Relaxed crystal structures

Mg4Sb2S (R3m), relaxed in r2SCAN:
{"group": "R3m", "cell": {"a": 4.465, "c": 31.302}, "sites": [["Mg", "3a", 0, 0, 0.3333], ["Mg", "3a", 0, 0, 0.7487], ["Mg", "3a", 0, 0, 0.5134], ["Mg", "3a", 0, 0, 0.9128], ["Sb", "3a", 0, 0, 0.0484], ["Sb", "3a", 0, 0, 0.606], ["S", "3a", 0, 0, 0.8302]]}

Li5SbS (R3m), relaxed in r2SCAN:
{"group": "R3m", "cell": {"a": 4.436, "c": 21.504}, "sites": [["Sb", "3a", 0, 0, 0], ["S", "3a", 0, 0, 0.4931], ["Li", "3a", 0, 0, 0.3688], ["Li", "3a", 0, 0, 0.1305], ["Li", "3a", 0, 0, 0.7255], ["Li", "3a", 0, 0, 0.8713], ["Li", "3a", 0, 0, 0.6069]]}

Li7SbS2 (P3m1), relaxed in r2SCAN:
{"group": "P3m1", "cell": {"a": 4.329, "c": 10.446}, "sites": [["Sb", "1a", 0, 0, 0], ["S", "1b", "1/3", "2/3", 0.3362], ["S", "1c", "2/3", "1/3", 0.6465], ["Li", "1b", "1/3", "2/3", 0.0748], ["Li", "1c", "2/3", "1/3", 0.1204], ["Li", "1a", 0, 0, 0.2684], ["Li", "1c", "2/3", "1/3", 0.4204], ["Li", "1b", "1/3", "2/3", 0.5754], ["Li", "1a", 0, 0, 0.7268], ["Li", "1c", "2/3", "1/3", 0.8777]]}

Mg4Sb2S (I-4m2), relaxed in r2SCAN:
{"group": "I-4m2", "cell": {"a": 4.577, "c": 17.844}, "sites": [["S", "2a", 0, 0, 0], ["Mg", "4f", 0, 0.5, 0.0592], ["Mg", "2c", 0, 0.5, 0.25], ["Mg", "2d", 0, 0.5, 0.75], ["Sb", "4e", 0, 0, 0.3447]]}
